Relaxed point defects in Ag2HgSnTe2Se2 (C2)

Each is one defect in a periodic cell, named by the atoms that it adds and removes. Nearby atoms may have rearranged, and its site needn't be the most stable one. Unless it was free, the lattice is the bulk crystal's, which may come from another functional.

One interstitial Sn atom (Ag12Hg6Se12Sn7Te12, charge +3, atomic moments summing to 0.7 μB), relaxed in r2SCAN+rVV10:
49
Lattice="-4.243 9.314 -5.6237 4.243 9.314 5.6237 5.4259 0 -11.124" pbc="T T T"
Se 2.007 10.89 -14.896
Ag 2.941 12.148 -12.844
Ag 2.846 5.838 -12.645
Te 0.697 7.791 -12.026
Te 3.101 10.924 -10.428
Te 3.057 4.648 -10.227
Ag 1.068 9.242 -9.552
Se 6.212 7.718 -9.241
Se 6.077 13.989 -9.074
Se -1.048 10.978 -8.968
Sn 4.229 0.193 -8.651
Sn 4.11 6.507 -8.428
Sn 4.063 12.565 -8.395
Se 1.996 13.968 -7.767
Se 2.06 7.805 -7.603
Ag 7.061 8.96 -7.163
Ag 0.273 6.034 -7.021
Ag 0.308 12.202 -6.961
Te 5.16 4.727 -6.51
Te 5.028 10.816 -6.454
Te -1.913 7.699 -6.346
Sn 2.713 0.207 -5.563
Hg 2.708 4.146 -5.571
Hg 2.713 9.578 -5.563
Hg 2.713 15.216 -5.564
Te 7.338 7.698 -4.779
Te 0.397 10.815 -4.673
Te 0.261 4.722 -4.618
Ag 5.116 12.206 -4.168
Ag 5.151 6.033 -4.104
Ag -1.637 8.963 -3.962
Se 3.365 7.804 -3.523
Se 3.428 13.971 -3.359
Sn 1.314 6.504 -2.702
Sn 1.361 12.566 -2.733
Sn 1.196 0.193 -2.475
Se 6.472 10.978 -2.159
Se -0.653 13.99 -2.053
Se -0.786 7.717 -1.887
Ag 4.355 9.243 -1.574
Te 2.368 4.647 -0.9
Te 2.324 10.925 -0.698
Hg -0.001 3.53 -0.002
Hg -0.001 9.549 -0.002
Hg 0 15.686 -0.001
Te 4.729 7.792 0.9
Ag 2.58 5.839 1.517
Ag 2.48 12.144 1.72
Se 3.418 10.888 3.771

Se in place of one Ag atom (Ag11Hg6Se13Sn6Te12, charge +1), loosely relaxed in r2SCAN+rVV10:
48
Lattice="-4.243 9.314 -5.6237 4.243 9.314 5.6237 5.4259 0 -11.124" pbc="T T T"
Se 1.606 10.986 -14.872
Ag 2.791 12.043 -12.761
Ag 2.908 5.992 -12.715
Te 0.803 7.824 -12.02
Hg 5.291 15.532 -11.177
Te 3.131 4.715 -10.295
Te 3.154 10.865 -10.316
Ag 1.025 9.078 -9.609
Se 6.161 7.763 -9.189
Se -0.793 10.912 -9.129
Se 6.174 13.974 -9.12
Sn 4.124 6.46 -8.351
Sn 4.118 12.634 -8.372
Se 2.136 7.879 -7.557
Se 2.05 13.906 -7.541
Ag 6.876 9.113 -7.11
Ag 0.26 6.18 -6.978
Ag 0.235 12.05 -6.995
Te 5.045 4.633 -6.423
Te -2.072 7.846 -6.312
Te 5.124 11.101 -6.258
Hg 2.722 3.335 -5.595
Hg 2.752 15.758 -5.625
Hg 2.854 9.681 -5.545
Te 7.355 7.774 -4.774
Te 0.463 4.693 -4.712
Te 0.527 10.798 -4.62
Ag 5.433 5.86 -4.006
Se -2.35 9.088 -3.971
Ag 5.222 12.374 -3.789
Se 3.562 7.711 -3.659
Se 3.404 14.215 -3.381
Sn 1.361 0.294 -2.833
Sn 1.52 6.451 -2.822
Sn 1.447 12.656 -2.794
Sn 8.146 9.483 -2.705
Se -0.586 7.719 -2.092
Se -0.722 13.836 -2.068
Se 6.137 10.833 -1.889
Ag 4.224 8.999 -1.514
Te 2.428 4.695 -0.83
Te 2.336 10.95 -0.76
Hg -0.07 3.656 -0.41
Hg 0.007 9.556 -0.118
Te 4.701 7.773 0.896
Ag 2.621 5.965 1.591
Ag 2.669 12.178 1.656
Se 3.527 10.808 3.682

Te in place of one Ag atom (Ag11Hg6Se12Sn6Te13, charge +3), relaxed in r2SCAN+rVV10:
48
Lattice="-4.243 9.314 -5.6237 4.243 9.314 5.6237 5.4259 0 -11.124" pbc="T T T"
Ag 2.876 6.136 -12.896
Ag 2.728 11.994 -12.757
Te 0.842 7.928 -12.121
Te 3.041 4.819 -10.463
Te 3.143 10.82 -10.329
Ag 1.038 9.048 -9.626
Se 5.803 1.964 -9.333
Se -0.828 10.822 -9.17
Se 6.164 7.742 -9.054
Se 6.16 13.898 -9.135
Sn 3.967 0.29 -8.438
Sn 4.119 6.347 -8.408
Sn 4.069 12.622 -8.371
Se 1.996 7.628 -7.659
Se 1.986 13.875 -7.515
Ag 0.131 5.827 -7.115
Ag -0.024 12.191 -7.124
Ag 6.696 9.199 -6.981
Te 5.04 4.626 -6.365
Te -1.819 7.856 -6.286
Te 4.9 11.105 -6.16
Hg 2.951 9.196 -5.753
Hg 2.743 15.855 -5.782
Hg 2.722 3.287 -5.589
Te 7.447 7.778 -4.766
Te 0.464 10.861 -4.759
Te 0.42 4.588 -4.704
Ag 5.529 5.883 -3.993
Ag 5.235 12.529 -3.77
Se 3.611 7.685 -3.617
Te -1.768 9.537 -3.512
Se 3.184 14.126 -3.541
Sn 1.585 6.337 -2.896
Sn 1.36 0.216 -2.749
Sn 1.279 12.673 -2.633
Se 6.184 10.893 -1.977
Se -0.397 7.681 -1.929
Se -0.805 13.919 -1.879
Ag 4.397 9.006 -1.525
Te 2.392 10.879 -0.821
Te 2.324 4.768 -0.733
Hg -0.191 3.643 -0.576
Hg 0.112 15.735 0.03
Hg 0.15 9.619 0.193
Te 4.701 7.773 0.892
Ag 2.593 12.05 1.631
Ag 2.681 6.005 1.709
Se 3.475 10.736 3.686

Te in place of one Ag atom (Ag11Hg6Se12Sn6Te13, charge +1), relaxed in r2SCAN+rVV10:
48
Lattice="-4.243 9.314 -5.6237 4.243 9.314 5.6237 5.4259 0 -11.124" pbc="T T T"
Se 1.76 10.932 -14.933
Ag 2.709 12.27 -12.888
Ag 2.898 6.522 -12.686
Te 0.697 7.986 -11.943
Hg 5.7 9.799 -10.596
Te 3.15 4.805 -10.497
Te 3.228 11.041 -10.425
Ag 1.282 9.274 -9.54
Se -0.875 10.832 -9.326
Se 6.189 7.701 -8.996
Se 6.096 14.128 -8.956
Sn 4.021 0.256 -8.467
Sn 4.048 6.403 -8.375
Sn 4.077 12.657 -8.321
Se 1.91 7.637 -7.64
Se 1.92 13.789 -7.514
Ag -0.379 6.182 -7.239
Ag 0.017 11.95 -7.166
Ag 6.886 9.175 -6.957
Te 4.955 4.688 -6.375
Te -1.98 8.187 -6.347
Te 4.845 10.911 -6.279
Hg 2.649 3.285 -5.69
Hg 2.584 9.368 -5.661
Hg 2.74 15.643 -5.685
Te 0.383 4.744 -4.956
Te 7.447 7.714 -4.732
Te 0.249 10.724 -4.64
Ag 5.424 12.364 -4.008
Ag 5.489 5.892 -3.949
Se 3.524 7.669 -3.674
Se 3.314 13.931 -3.602
Sn 1.644 6.125 -2.929
Te -1.552 8.981 -2.885
Sn 1.279 12.607 -2.77
Se 6.2 10.847 -2.049
Se -0.705 13.996 -1.979
Ag 4.22 9.119 -1.664
Se 0.004 7.476 -1.459
Te 2.35 4.527 -0.759
Te 2.391 11.014 -0.77
Hg -0.119 3.265 -0.333
Hg 0.194 15.771 -0.034
Te 4.681 7.765 0.661
Ag 2.724 5.994 1.544
Ag 2.562 12.426 1.618
Sn 5.559 9.474 2.666
Se 3.448 10.776 3.416

Te in place of one Ag atom (Ag11Hg6Se12Sn6Te13, charge +2, atomic moments summing to 0.7 μB), relaxed in r2SCAN+rVV10:
48
Lattice="-4.243 9.314 -5.6237 4.243 9.314 5.6237 5.4259 0 -11.124" pbc="T T T"
Ag 2.876 6.15 -12.937
Ag 2.84 12.035 -12.702
Te 0.865 7.921 -12.102
Hg 5.608 9.67 -10.741
Te 3.063 4.815 -10.496
Te 3.133 10.843 -10.251
Ag 1.036 9.04 -9.601
Se 5.787 1.962 -9.272
Se -0.843 10.832 -9.23
Se 6.118 13.949 -9.169
Se 6.196 7.696 -9.013
Sn 3.99 0.291 -8.417
Sn 4.114 6.327 -8.413
Sn 4.07 12.645 -8.332
Se 1.95 7.544 -7.677
Se 1.981 13.864 -7.46
Ag -0.027 12.151 -7.16
Ag -0.217 5.985 -7.133
Ag 6.721 9.171 -6.936
Te 5.094 4.652 -6.367
Te -1.881 8.035 -6.318
Te 4.898 11.067 -6.167
Hg 2.969 9.144 -5.877
Hg 2.816 15.821 -5.686
Hg 2.756 3.337 -5.639
Te 0.428 4.638 -4.82
Te 7.403 7.766 -4.703
Te 0.451 10.831 -4.74
Ag 5.479 5.853 -3.931
Ag 5.406 12.424 -3.774
Se 3.559 7.674 -3.653
Se 3.288 13.992 -3.608
Te -1.637 9.646 -3.206
Sn 1.533 6.324 -2.921
Sn 1.351 0.192 -2.838
Sn 1.289 12.674 -2.711
Se 6.185 10.83 -1.905
Se -0.752 13.96 -1.902
Se -0.35 7.65 -1.777
Ag 4.275 9.016 -1.567
Te 2.292 4.71 -0.787
Te 2.342 10.91 -0.832
Hg -0.2 3.504 -0.58
Hg 0.125 15.862 0
Te 4.698 7.749 0.812
Ag 2.707 5.952 1.627
Ag 2.611 12.183 1.576
Se 3.434 10.708 3.548

Te in place of one Hg atom (Ag12Hg5Se12Sn6Te13, charge +2), relaxed in r2SCAN+rVV10:
48
Lattice="-4.243 9.314 -5.6237 4.243 9.314 5.6237 5.4259 0 -11.124" pbc="T T T"
Se 1.949 10.792 -14.597
Ag 2.733 5.992 -12.761
Ag 2.862 12.256 -12.668
Te 0.759 7.808 -11.936
Te 3.116 4.798 -10.304
Te 3.121 10.907 -10.318
Ag 1.119 9.11 -9.545
Se 6.142 7.732 -9.186
Se -0.831 10.873 -9.2
Se 6.087 13.97 -9.155
Sn 4.03 0.184 -8.302
Sn 4.049 12.642 -8.344
Sn 4.113 6.504 -8.247
Se 1.994 13.978 -7.564
Se 2.003 7.745 -7.527
Ag 0.035 6.014 -7.157
Ag 0.103 12.196 -7.165
Ag 6.944 9.077 -7.137
Te -1.94 7.853 -6.387
Te 5.01 10.936 -6.353
Te 5.015 4.704 -6.345
Hg 2.714 3.348 -5.565
Hg 2.716 9.566 -5.56
Hg 2.711 15.71 -5.559
Te 0.414 4.71 -4.788
Te 0.418 10.934 -4.767
Te 7.38 7.847 -4.73
Ag 5.39 6.013 -3.98
Ag -1.516 9.075 -3.974
Ag 5.36 12.211 -3.965
Se 3.429 7.744 -3.593
Se 3.443 13.972 -3.568
Sn 1.317 6.505 -2.879
Sn 1.402 0.182 -2.821
Sn 1.385 12.644 -2.783
Se -0.649 13.984 -1.982
Se -0.712 7.724 -1.93
Se 6.258 10.871 -1.926
Ag 4.311 9.107 -1.573
Te 2.33 4.785 -0.835
Te 2.308 10.906 -0.808
Te 0.006 3.277 0
Hg 0.002 9.59 -0.001
Hg 0.007 15.79 0
Te 4.662 7.805 0.818
Ag 2.589 12.246 1.544
Ag 2.671 5.984 1.618
Se 3.484 10.79 3.484

Te in place of one Hg atom (Ag12Hg5Se12Sn6Te13, charge +1, atomic moments summing to 0.6 μB), relaxed in r2SCAN+rVV10:
48
Lattice="-4.243 9.314 -5.6237 4.243 9.314 5.6237 5.4259 0 -11.124" pbc="T T T"
Se 1.853 10.759 -14.726
Ag 2.745 6.051 -12.901
Ag 2.758 12.126 -12.746
Te 0.74 7.763 -11.917
Te 3.078 5.029 -10.287
Te 3.113 10.887 -10.333
Ag 1.118 9.072 -9.536
Se -0.838 10.842 -9.203
Se 6.127 13.887 -9.19
Se 6.11 7.76 -9.128
Sn 4.06 12.613 -8.358
Sn 4.058 0.155 -8.289
Sn 4.077 6.581 -8.134
Se 1.965 13.878 -7.547
Se 1.959 7.807 -7.432
Ag 0.037 5.967 -7.192
Ag 7.052 9.053 -7.096
Ag -0.094 12.218 -7.138
Te -1.942 7.793 -6.431
Te 5.065 10.942 -6.367
Te 5.023 4.692 -6.339
Hg 2.716 3.334 -5.564
Hg 2.716 9.732 -5.562
Hg 2.715 15.608 -5.562
Te 0.41 4.693 -4.788
Te 0.367 10.941 -4.756
Te 7.377 7.79 -4.693
Ag -1.624 9.054 -4.026
Ag 5.538 12.225 -3.989
Ag 5.393 5.966 -3.935
Se 3.474 7.808 -3.691
Se 3.469 13.876 -3.58
Sn 1.356 6.582 -2.992
Sn 1.374 0.154 -2.835
Sn 1.373 12.614 -2.768
Se -0.678 7.76 -1.996
Se 6.269 10.842 -1.924
Se -0.694 13.888 -1.936
Ag 4.314 9.072 -1.584
Te 2.36 5.022 -0.843
Te 2.318 10.888 -0.791
Te 0.002 3.656 -0.007
Hg 0.002 9.572 0
Hg 0.005 15.755 0
Te 4.69 7.76 0.795
Ag 2.681 12.127 1.622
Ag 2.679 6.044 1.771
Se 3.578 10.756 3.602

Ag in place of one Se atom (Ag13Hg6Se11Sn6Te12, charge +1), relaxed in r2SCAN+rVV10:
48
Lattice="-4.243 9.314 -5.6237 4.243 9.314 5.6237 5.4259 0 -11.124" pbc="T T T"
Ag 2.663 6.037 -12.784
Ag 3.187 12.537 -12.216
Te 0.779 7.946 -12.085
Hg 5.259 3.637 -11.28
Hg 5.167 15.705 -10.993
Te 2.98 4.77 -10.348
Te 3.114 10.787 -10.222
Ag 1.012 8.954 -9.579
Se -0.816 10.836 -9.209
Se 6.092 7.772 -9.056
Se 6.103 13.888 -9.148
Sn 4.32 0.503 -8.5
Sn 4.044 6.416 -8.328
Sn 4.07 12.581 -8.285
Se 2.053 14.014 -7.605
Se 2.004 7.749 -7.51
Ag 0.161 12.249 -7.275
Ag 0.006 6.114 -7.003
Ag 6.942 9.036 -6.936
Te 4.949 4.482 -6.52
Te -2.14 7.912 -6.253
Te 5.018 10.957 -6.228
Hg 2.578 3.209 -5.681
Hg 2.803 15.826 -5.642
Hg 2.731 9.51 -5.511
Ag -3.73 10.122 -5.138
Te 0.475 11.061 -4.804
Te 0.385 4.638 -4.744
Te 7.242 7.833 -4.505
Ag 5.297 5.76 -4.149
Ag -1.27 9.172 -3.962
Ag 5.246 12.275 -3.811
Se 3.43 7.606 -3.63
Se 3.407 14.12 -3.475
Sn 1.389 0.179 -2.864
Sn 1.35 6.377 -2.794
Sn 1.434 12.672 -2.725
Se -0.59 14.139 -2.128
Se 6.283 10.754 -1.999
Se -0.692 7.69 -1.944
Ag 4.354 9.013 -1.68
Te 2.301 4.633 -0.803
Te 2.335 10.837 -0.811
Hg 0.021 9.535 0.026
Te 4.678 7.804 0.769
Ag 2.571 6.1 1.468
Ag 2.607 12.132 1.601
Se 3.558 10.762 3.665

Ag in place of one Se atom (Ag13Hg6Se11Sn6Te12, charge -1), loosely relaxed in r2SCAN+rVV10:
48
Lattice="-4.243 9.314 -5.6237 4.243 9.314 5.6237 5.4259 0 -11.124" pbc="T T T"
Ag 2.794 5.959 -12.536
Ag 3.145 12.735 -12.241
Te 0.731 7.826 -12.121
Hg 5.398 9.395 -11.134
Hg 5.338 15.797 -10.869
Te 3.568 4.459 -10.413
Te 3.137 10.873 -10.313
Ag 0.995 9.057 -9.72
Se -0.921 10.803 -9.223
Se 6.053 7.695 -9.072
Se 6.136 13.951 -9.043
Sn 4.181 0.387 -8.549
Sn 3.978 6.292 -8.451
Sn 4.083 12.59 -8.32
Se 2.002 7.772 -7.672
Se 2.024 13.936 -7.605
Ag -0.137 12.449 -7.321
Ag -0.069 6.24 -7.112
Ag 6.978 9.045 -7.034
Te 4.835 4.551 -6.416
Te 5.054 10.976 -6.278
Te -2.105 8.059 -6.239
Hg 2.487 3.096 -5.721
Hg 2.751 9.516 -5.672
Hg 2.753 15.746 -5.627
Te 0.37 4.738 -4.882
Te 0.549 11.121 -4.929
Te 7.193 7.725 -4.644
Ag 5.165 5.817 -4.023
Ag 5.523 12.465 -3.961
Ag -1.527 9.586 -3.937
Hg -2.876 12.265 -3.839
Se 3.342 7.726 -3.676
Se 3.475 14.067 -3.51
Sn 1.275 6.449 -2.856
Sn 1.447 12.674 -2.78
Se -0.818 7.817 -2.137
Se 6.144 10.73 -2.078
Se -0.448 14.266 -2.071
Ag 4.251 8.996 -1.593
Te 1.912 4.603 -0.923
Te 2.248 10.87 -0.798
Ag 0.3 0.912 0.333
Te 4.578 7.638 0.751
Ag 2.437 5.846 1.433
Ag 2.65 12.24 1.558
Sn 5.5 9.432 2.687
Se 3.522 10.768 3.564

Ag in place of one Se atom (Ag13Hg6Se11Sn6Te12, charge -3), loosely relaxed in r2SCAN+rVV10:
48
Lattice="-4.243 9.314 -5.6237 4.243 9.314 5.6237 5.4259 0 -11.124" pbc="T T T"
Ag 2.167 11.289 -13.743
Sn -0.09 9.617 -13.64
Ag 2.806 6.107 -12.614
Te 0.528 7.545 -11.779
Te 3.012 10.887 -11.225
Hg 5.365 9.469 -11.051
Hg 5.365 15.458 -10.983
Ag 5.529 0.597 -10.583
Te 3.385 4.716 -10.324
Ag 1.459 9.192 -9.744
Se -0.716 10.786 -9.191
Se 6.066 7.933 -8.907
Se 6.149 13.94 -8.943
Sn 4.023 12.32 -8.569
Sn 4.035 6.451 -8.292
Se 1.994 13.844 -7.679
Se 2.024 7.888 -7.55
Ag -0.141 12.37 -7.227
Ag -0.003 6.236 -7.045
Ag 7.091 9.41 -6.885
Te 5.145 4.52 -6.544
Te -2.14 7.983 -6.271
Te 5.102 11.2 -6.098
Hg 2.388 15.554 -5.713
Hg 2.804 3.219 -5.632
Hg 2.91 9.645 -5.523
Te 0.516 11.051 -4.854
Te 0.526 4.694 -4.838
Te 7.494 7.859 -4.624
Ag 5.492 5.865 -4.155
Ag -1.565 9.458 -3.959
Se 3.507 7.67 -3.694
Ag 5.452 12.578 -3.7
Se 3.292 14.103 -3.403
Sn 1.375 0.267 -2.857
Sn 1.381 6.46 -2.876
Sn 1.311 12.653 -2.693
Se -0.672 7.784 -2.127
Se 6.076 10.796 -1.861
Se -0.822 13.819 -1.884
Ag 4.242 8.943 -1.563
Te 2.263 10.854 -0.779
Te 2.432 5.079 -0.734
Hg 0.675 3.296 0.656
Te 4.518 7.803 0.925
Ag 2.619 12.299 1.511
Ag 2.518 6.086 1.904
Se 3.701 11.046 3.602

Ag in place of one Te atom (Ag13Hg6Se12Sn6Te11, charge +1), loosely relaxed in r2SCAN+rVV10:
48
Lattice="-4.243 9.314 -5.6237 4.243 9.314 5.6237 5.4259 0 -11.124" pbc="T T T"
Se 1.708 10.941 -14.756
Ag 2.8 12.192 -12.83
Ag 2.889 5.992 -12.705
Te 0.763 7.745 -11.998
Hg 5.26 3.466 -11.242
Hg 5.239 9.607 -11.156
Te 2.982 11.09 -10.371
Te 3.169 4.9 -10.192
Ag 1.376 8.917 -9.595
Se 6.028 7.827 -9.277
Se -0.728 10.615 -9.119
Se 6.187 13.884 -9.062
Sn 4.017 0.156 -8.304
Sn 4.066 12.649 -8.304
Sn 4.404 6.245 -7.992
Se 2.004 13.984 -7.567
Se 2.204 7.631 -7.543
Ag 6.919 9.304 -7.398
Ag 0.037 6.18 -7.294
Ag 0.045 12.255 -7.242
Ag 6.331 5.393 -6.255
Te -1.928 7.866 -6.273
Te 4.955 10.956 -6.296
Hg 2.62 9.499 -5.681
Hg 2.687 15.756 -5.498
Hg 2.206 2.728 -5.228
Te 7.532 7.952 -4.994
Te 0.469 4.793 -4.916
Te 0.403 10.962 -4.828
Ag 5.452 12.389 -4.003
Ag -1.668 9.321 -3.928
Ag 5.676 6.435 -3.705
Se 3.415 7.702 -3.653
Se 3.364 13.968 -3.548
Sn 1.389 6.39 -2.784
Sn 1.307 12.637 -2.789
Sn 1.336 0.122 -2.713
Se -0.665 7.759 -2.086
Se -0.78 14.055 -2.056
Se 6.197 10.854 -2.012
Ag 4.261 9.075 -1.621
Te 2.279 4.681 -0.79
Te 2.205 10.878 -0.838
Hg 0.137 15.601 0.113
Te 4.638 7.863 0.815
Ag 2.547 6.125 1.539
Ag 2.785 12.219 1.472
Se 3.59 10.908 3.571

Ag in place of one Te atom (Ag13Hg6Se12Sn6Te11, charge -1), loosely relaxed in r2SCAN+rVV10:
48
Lattice="-4.243 9.314 -5.6237 4.243 9.314 5.6237 5.4259 0 -11.124" pbc="T T T"
Se 1.626 10.754 -14.896
Ag 2.801 11.889 -12.959
Ag 2.743 5.962 -12.771
Te 0.764 7.832 -11.993
Hg 5.224 3.382 -11.253
Hg 5.202 9.642 -11.228
Hg 5.418 15.637 -11.093
Te 2.925 11.021 -10.375
Te 3.088 4.825 -10.288
Ag 1.077 8.992 -9.463
Se 6.052 7.951 -9.311
Se -0.864 10.768 -9.19
Se 6.148 13.854 -9.159
Sn 4.027 12.641 -8.36
Sn 4.411 6.269 -8.182
Se 2.136 7.558 -7.588
Se 2.03 13.966 -7.454
Ag 6.853 9.17 -7.172
Ag -0.039 12.263 -7.228
Ag 0.064 5.946 -7.044
Te -1.994 7.747 -6.368
Ag 6.067 5.053 -6.327
Te 4.896 10.966 -6.3
Hg 2.607 9.406 -5.721
Hg 2.796 15.739 -5.431
Hg 3.764 4.034 -5.068
Te 7.287 7.708 -4.867
Te 0.703 4.538 -4.797
Te 0.384 10.952 -4.831
Ag -1.663 9.225 -4.052
Ag 5.441 12.201 -3.885
Ag 5.266 6.046 -3.804
Se 3.331 7.806 -3.516
Se 3.379 13.92 -3.483
Sn 1.355 0.171 -2.759
Sn 1.265 6.399 -2.831
Sn 1.245 12.656 -2.779
Sn 8.099 9.431 -2.709
Se -0.78 7.752 -2.077
Se -0.983 13.972 -2.056
Se 6.322 10.96 -1.793
Ag 4.366 9.218 -1.56
Te 2.187 4.725 -0.768
Te 2.155 10.899 -0.833
Te 4.691 7.811 0.81
Ag 2.537 6.168 1.539
Ag 2.799 12.178 1.497
Se 3.507 10.797 3.6

Ag in place of one Te atom (Ag13Hg6Se12Sn6Te11, charge -3), relaxed in r2SCAN+rVV10:
48
Lattice="-4.243 9.314 -5.6237 4.243 9.314 5.6237 5.4259 0 -11.124" pbc="T T T"
Se 1.77 11.106 -14.62
Ag 2.583 6.16 -12.804
Ag 2.785 12.08 -12.506
Te 0.701 8.097 -12.19
Hg 5.388 3.362 -11.119
Hg 5.478 15.663 -10.956
Te 3.079 4.801 -10.464
Te 3.082 10.797 -10.173
Ag 0.901 8.97 -9.559
Se 6.023 7.877 -9.356
Se -0.944 10.795 -9.182
Se 6.228 13.8 -9.105
Sn 4.274 6.216 -8.296
Sn 4.114 12.569 -8.266
Se 2.041 7.558 -7.687
Se 2.091 13.902 -7.423
Ag 6.89 9.057 -7.188
Ag -0.061 12.272 -7.233
Ag -0.032 5.952 -7.009
Ag 6.066 5.332 -6.434
Te -1.985 7.833 -6.269
Te 4.995 10.909 -6.184
Hg 2.721 9.269 -5.785
Hg 4.108 3.602 -5.493
Hg 2.901 15.905 -5.511
Te 7.193 7.379 -5.017
Te 0.942 4.533 -4.896
Te 0.508 10.873 -4.9
Ag -1.747 9.447 -4.004
Ag 5.153 5.785 -3.793
Ag 5.418 12.287 -3.79
Se 3.447 7.762 -3.498
Se 3.366 14.029 -3.547
Sn 7.875 9.8 -2.973
Sn 1.309 6.404 -2.909
Sn 1.28 12.656 -2.894
Sn 1.306 0.127 -2.755
Se -0.764 7.774 -2.188
Se -0.805 13.957 -1.997
Ag 4.374 9.371 -1.567
Se 6.198 11.276 -1.554
Te 2.24 4.809 -0.793
Te 2.199 11.034 -0.825
Hg -0.08 9.56 -0.226
Te 4.668 7.805 0.784
Ag 3.036 12.329 1.536
Ag 2.542 6.124 1.672
Se 3.501 10.783 3.639

Ag in place of one Hg atom (Ag13Hg5Se12Sn6Te12, charge -1), relaxed in r2SCAN+rVV10:
48
Lattice="-4.243 9.314 -5.6237 4.243 9.314 5.6237 5.4259 0 -11.124" pbc="T T T"
Se 1.868 10.883 -14.775
Ag 2.795 5.991 -12.716
Ag 2.778 12.207 -12.739
Te 0.77 7.806 -11.974
Te 3.201 4.7 -10.356
Te 3.144 10.938 -10.337
Ag 1.124 9.108 -9.589
Se -0.832 10.851 -9.195
Se 6.114 7.762 -9.105
Se 6.14 13.961 -9.138
Sn 4.042 6.418 -8.383
Sn 4.103 0.242 -8.333
Sn 4.083 12.651 -8.34
Se 2.012 7.758 -7.552
Se 2.021 13.957 -7.557
Ag 0.055 6.003 -7.17
Ag 0.033 12.245 -7.17
Ag 7.053 9.139 -7.105
Te 5.001 4.732 -6.358
Te -1.949 7.843 -6.418
Te 5.007 10.939 -6.337
Hg 2.715 3.328 -5.563
Hg 2.711 9.54 -5.563
Hg 2.713 15.75 -5.56
Te 0.43 4.734 -4.769
Te 0.416 10.936 -4.782
Te 7.384 7.839 -4.703
Ag 5.367 6.006 -3.96
Ag -1.628 9.131 -4.004
Ag 5.431 12.257 -3.958
Se 3.415 7.76 -3.573
Se 3.417 13.95 -3.575
Sn 1.328 0.242 -2.79
Sn 1.351 12.653 -2.789
Sn 1.39 6.413 -2.74
Se -0.683 7.753 -2.012
Se -0.702 13.973 -1.997
Se 6.261 10.849 -1.93
Ag 4.308 9.103 -1.533
Te 2.249 4.69 -0.78
Te 2.286 10.935 -0.794
Ag 0.013 3.273 0.001
Hg 0.002 9.512 -0.001
Hg 0.005 15.764 0.001
Te 4.656 7.803 0.855
Ag 2.612 5.99 1.579
Ag 2.67 12.193 1.611
Se 3.565 10.882 3.657

Ag in place of one Sn atom (Ag13Hg6Se12Sn5Te12, charge -3), relaxed in r2SCAN+rVV10:
48
Lattice="-4.243 9.314 -5.6237 4.243 9.314 5.6237 5.4259 0 -11.124" pbc="T T T"
Se 2.002 10.829 -14.663
Ag 2.634 6.042 -12.686
Ag 2.789 12.274 -12.716
Te 0.75 7.915 -11.996
Hg 5.305 9.533 -11.125
Hg 5.327 15.841 -11.115
Hg 5.601 3.185 -10.879
Te 3.235 4.674 -10.378
Te 3.063 10.97 -10.296
Ag 1.067 9.068 -9.572
Se -0.858 10.886 -9.213
Se 6.145 13.976 -9.154
Se 6.089 7.752 -9.137
Ag 4.069 0.312 -8.339
Sn 4.071 6.377 -8.342
Sn 4.071 12.693 -8.341
Se 2.053 7.751 -7.546
Se 1.998 13.979 -7.534
Ag 0.073 6.007 -7.186
Ag 0.048 12.214 -7.166
Ag 7.059 9.067 -7.104
Te -1.944 7.815 -6.439
Te 5.075 10.975 -6.381
Te 4.909 4.666 -6.313
Hg 2.54 3.191 -5.809
Hg 2.833 9.534 -5.56
Hg 2.819 15.835 -5.565
Te 0.412 4.766 -4.761
Te 0.501 10.88 -4.805
Te 7.394 7.914 -4.684
Ag -1.579 9.106 -4.051
Ag 5.507 6.037 -4.008
Ag 5.372 12.281 -3.962
Se 3.453 7.73 -3.56
Se 3.371 13.967 -3.573
Sn 1.357 0.239 -2.781
Sn 1.358 6.47 -2.781
Sn 1.359 12.608 -2.779
Se -0.736 7.733 -2.003
Se 6.134 10.825 -2.014
Se -0.652 13.973 -1.988
Ag 4.285 9.101 -1.508
Te 2.303 4.765 -0.801
Te 2.211 10.879 -0.751
Te 4.662 7.812 0.879
Ag 2.639 6.009 1.622
Ag 2.674 12.212 1.61
Se 3.57 10.878 3.657

Ag in place of one Sn atom (Ag13Hg6Se12Sn5Te12, charge -2, atomic moments summing to 0.7 μB), relaxed in r2SCAN+rVV10:
48
Lattice="-4.243 9.314 -5.6237 4.243 9.314 5.6237 5.4259 0 -11.124" pbc="T T T"
Se 1.987 10.818 -14.652
Ag 2.651 6.051 -12.67
Ag 2.791 12.278 -12.718
Te 0.758 7.927 -11.987
Hg 5.329 9.517 -11.131
Hg 5.324 15.829 -11.114
Hg 5.584 3.169 -10.902
Te 3.221 4.673 -10.368
Te 3.079 10.956 -10.314
Ag 1.08 9.08 -9.562
Se -0.855 10.87 -9.204
Se 6.098 7.747 -9.138
Se 6.129 13.993 -9.129
Ag 4.069 0.299 -8.34
Sn 4.071 6.394 -8.342
Sn 4.072 12.664 -8.342
Se 2.015 13.993 -7.556
Se 2.044 7.746 -7.545
Ag 0.054 6.025 -7.165
Ag 0.071 12.232 -7.187
Ag 7.053 9.081 -7.116
Te -1.955 7.824 -6.409
Te 5.06 10.958 -6.365
Te 4.923 4.67 -6.32
Hg 2.559 3.171 -5.786
Hg 2.81 9.517 -5.553
Hg 2.82 15.826 -5.567
Te 0.421 4.733 -4.773
Te 0.501 10.903 -4.813
Te 7.383 7.926 -4.693
Ag 5.488 6.049 -4.018
Ag -1.553 9.138 -4.036
Ag 5.361 12.281 -3.961
Se 3.381 13.976 -3.562
Se 3.439 7.724 -3.55
Sn 1.358 0.22 -2.781
Sn 1.357 6.439 -2.781
Sn 1.358 12.618 -2.779
Se -0.725 7.726 -2.014
Se 6.15 10.812 -2.027
Se -0.662 13.979 -1.998
Ag 4.261 9.131 -1.525
Te 2.296 4.734 -0.789
Te 2.214 10.902 -0.745
Te 4.672 7.822 0.85
Ag 2.659 6.025 1.604
Ag 2.648 12.229 1.629
Se 3.57 10.866 3.646
